Relaxed crystal structures

Lu2Zr2O7 (C2/m), relaxed in r2SCAN+rVV10:
{"group": "C2/m", "cell": {"a": 6.873, "b": 9.161, "c": 5.514, "beta": 99.52}, "sites": [["Lu", "4g", 0, 0.3086, 0], ["Zr", "4i", 0.2585, 0, 0.4033], ["O", "2c", 0, 0, 0.5], ["O", "4i", 0.443, 0, 0.7373], ["O", "8j", 0.2343, 0.1796, 0.2028]]}

Lu2Zr2O7 (P-1), no spin, relaxed in r2SCAN+rVV10:
{"group": "P-1", "cell": {"a": 5.77, "b": 5.436, "c": 5.453, "alpha": 86.52, "beta": 104.91, "gamma": 105.27}, "sites": [["Lu", "2i", 0.7112, 0.3179, 0.0334], ["Zr", "2i", 0.3105, 0.2047, 0.4301], ["O", "1b", 0, 0, 0.5], ["O", "2i", 0.4182, 0.4777, 0.7167], ["O", "2i", 0.0946, 0.3304, 0.1266], ["O", "2i", 0.4689, -0.009, 0.2478]]}

Sc2Ti2O7 (C2/m), relaxed in r2SCAN+rVV10:
{"group": "C2/m", "cell": {"a": 6.362, "b": 8.851, "c": 5.156, "beta": 100.28}, "sites": [["Sc", "4g", 0, 0.3121, 0], ["Ti", "4i", 0.2547, 0, 0.3962], ["O", "2c", 0, 0, 0.5], ["O", "4i", 0.4319, 0, 0.7322], ["O", "8j", 0.2297, 0.1733, 0.2013]]}

Gd2Hf2O7 (Fd-3m), relaxed in r2SCAN+rVV10:
{"group": "Fd-3m", "origin": 2, "cell": {"a": 10.505}, "sites": [["Gd", "16c", 0, 0, 0], ["Hf", "16d", 0.5, 0.5, 0.5], ["O", "8a", 0.125, 0.125, 0.125], ["O", "48f", 0.4135, 0.125, 0.125]]}
